Relaxed structures: Ti5AlPb2

Films of Ti5AlPb2 were cut with (100) or (101) faces. Each has the bulk's composition, and bare surfaces. The in-plane lattice was held at the bulk's, and all atoms relaxed.

Ti5AlPb2 (I4/mcm), relaxed in PBEsol:
{"group": "I4/mcm", "cell": {"a": 10.604, "c": 5.149}, "sites": [["Al", "4a", 0, 0, 0.25], ["Pb", "8h", 0.1655, 0.3345, 0.5], ["Ti", "4b", 0, 0.5, 0.25], ["Ti", "16k", 0.0736, 0.2152, 0]]}

The (100) surface of Ti5AlPb2 (I4/mcm), 10.6 Å film, relaxed in r2SCAN:
32
Lattice="5.2136 0 0 0 10.6644 0 0 0 22.8652" pbc="T T F"
Pb 2.607 1.766 6.803
Pb 0 8.899 6.803
Ti 2.607 4.517 6.947
Ti 0 6.148 6.947
Ti 0 3.269 7.856
Ti 2.607 7.395 7.856
Ti 1.303 0 8.727
Ti 3.91 0 8.727
Al 1.303 5.332 9.093
Al 3.91 5.332 9.093
Ti 2.607 2.984 9.523
Ti 0 7.68 9.523
Pb 0 1.84 10.435
Pb 2.607 8.825 10.435
Ti 0 4.528 11.357
Ti 2.607 6.136 11.357
Ti 2.607 0.804 11.508
Ti 0 9.861 11.508
Pb 2.607 3.493 12.431
Pb 0 7.172 12.431
Ti 0 2.348 13.342
Ti 2.607 8.316 13.342
Al 1.303 0 13.772
Al 3.91 0 13.772
Ti 1.303 5.332 14.138
Ti 3.91 5.332 14.138
Ti 2.607 2.063 15.009
Ti 0 8.602 15.009
Ti 0 0.816 15.918
Ti 2.607 9.849 15.918
Pb 0 3.567 16.062
Pb 2.607 7.098 16.062

The (100) surface of Ti5AlPb2 (I4/mcm), 10.6 Å film, relaxed in PBEsol:
32
Lattice="5.1492 0 0 0 10.6037 0 0 0 22.8652" pbc="T T F"
Pb 2.575 1.743 6.808
Pb 0 8.86 6.808
Ti 2.575 4.484 7.004
Ti 0 6.12 7.004
Ti 0 3.244 7.872
Ti 2.575 7.359 7.872
Ti 1.287 0 8.749
Ti 3.862 0 8.749
Al 1.287 5.302 9.141
Al 3.862 5.302 9.141
Ti 2.575 2.956 9.52
Ti 0 7.648 9.52
Pb 0 1.843 10.443
Pb 2.575 8.76 10.443
Ti 0 4.5 11.401
Ti 2.575 6.103 11.401
Ti 2.575 0.802 11.465
Ti 0 9.802 11.465
Pb 2.575 3.459 12.422
Pb 0 7.145 12.422
Ti 0 2.346 13.345
Ti 2.575 8.257 13.345
Al 1.287 0 13.724
Al 3.862 0 13.724
Ti 1.287 5.302 14.116
Ti 3.862 5.302 14.116
Ti 2.575 2.057 14.993
Ti 0 8.546 14.993
Ti 0 0.818 15.862
Ti 2.575 9.786 15.862
Pb 0 3.558 16.057
Pb 2.575 7.045 16.057

The (101) surface of Ti5AlPb2 (I4/mcm), 11.6 Å film, relaxed in r2SCAN:
40
Lattice="7.9787 -0.0051 0 -0.8466 7.9337 0 0 0 23.8974" pbc="T T F"
Ti 1.178 2.191 6.764
Pb 3.597 6.283 6.796
Al -0.374 7.579 7.169
Ti 3.742 3.463 7.266
Ti 5.872 0.747 7.351
Pb 6.734 3.53 7.39
Ti 1.107 5.098 7.583
Ti 2.996 0.546 8.084
Ti 5.929 5.99 8.668
Ti 7.774 1.234 9.365
Pb 2.103 2.927 9.416
Ti 4.93 2.809 9.481
Al 0.421 6.812 9.558
Ti 2.873 5.637 9.775
Pb 5.245 0.058 10.094
Ti -0.191 4.244 10.386
Ti 2.638 0.61 11.163
Pb 5.248 4.813 11.487
Ti 6.784 7.225 11.704
Ti 5.698 2.101 11.949
Al 1.224 6.002 11.949
Ti 2.7 3.727 12.194
Pb 0.464 1.945 12.411
Ti 3.692 6.834 12.735
Ti -0.375 4.409 13.512
Pb 3.714 1.434 13.804
Ti 0.688 7.603 14.122
Al 2.115 5.289 14.34
Ti 6.483 1.412 14.416
Ti 4.617 4.074 14.533
Pb 6.052 6.546 14.482
Ti 1.563 2.746 15.229
Ti 3.59 7.184 15.814
Ti 0.338 5.79 16.315
Ti 4.334 2.131 16.547
Pb 7.01 3.282 16.508
Ti 7.259 0.299 16.632
Al 2.961 4.579 16.728
Pb 2.1 0.458 17.102
Ti 5.418 5.549 17.133

The (101) surface of Ti5AlPb2 (I4/mcm), 11.6 Å film, relaxed in PBEsol:
40
Lattice="7.9277 0 0 -0.8361 7.8835 0 0 0 23.8974" pbc="T T F"
Ti 1.214 2.186 6.83
Pb 3.594 6.244 6.861
Al -0.367 7.519 7.194
Ti 5.819 0.772 7.41
Ti 3.755 3.445 7.361
Pb 6.71 3.512 7.424
Ti 1.133 5.034 7.64
Ti 2.982 0.55 8.122
Ti 5.907 5.935 8.716
Ti 7.722 1.215 9.372
Ti 4.919 2.778 9.52
Pb 2.096 2.889 9.472
Al 0.435 6.763 9.571
Ti 2.867 5.573 9.802
Pb 5.207 0.036 10.109
Ti -0.191 4.217 10.391
Ti 2.627 0.596 11.178
Pb 5.224 4.785 11.51
Ti 6.749 7.187 11.689
Ti 5.653 2.081 11.949
Al 1.212 5.957 11.949
Ti 2.688 3.708 12.208
Pb 0.46 1.938 12.388
Ti 3.66 6.798 12.719
Ti -0.37 4.378 13.507
Pb 3.668 1.421 13.789
Ti 0.656 7.561 14.096
Al 2.096 5.269 14.327
Ti 6.424 1.424 14.377
Pb 5.997 6.512 14.425
Ti 4.575 4.046 14.526
Ti 1.532 2.739 15.182
Ti 3.577 7.146 15.776
Ti 0.303 5.78 16.257
Ti 7.211 0.337 16.536
Ti 4.335 2.108 16.488
Pb 6.965 3.283 16.473
Al 2.932 4.551 16.703
Pb 2.083 0.472 17.036
Ti 5.39 5.561 17.068
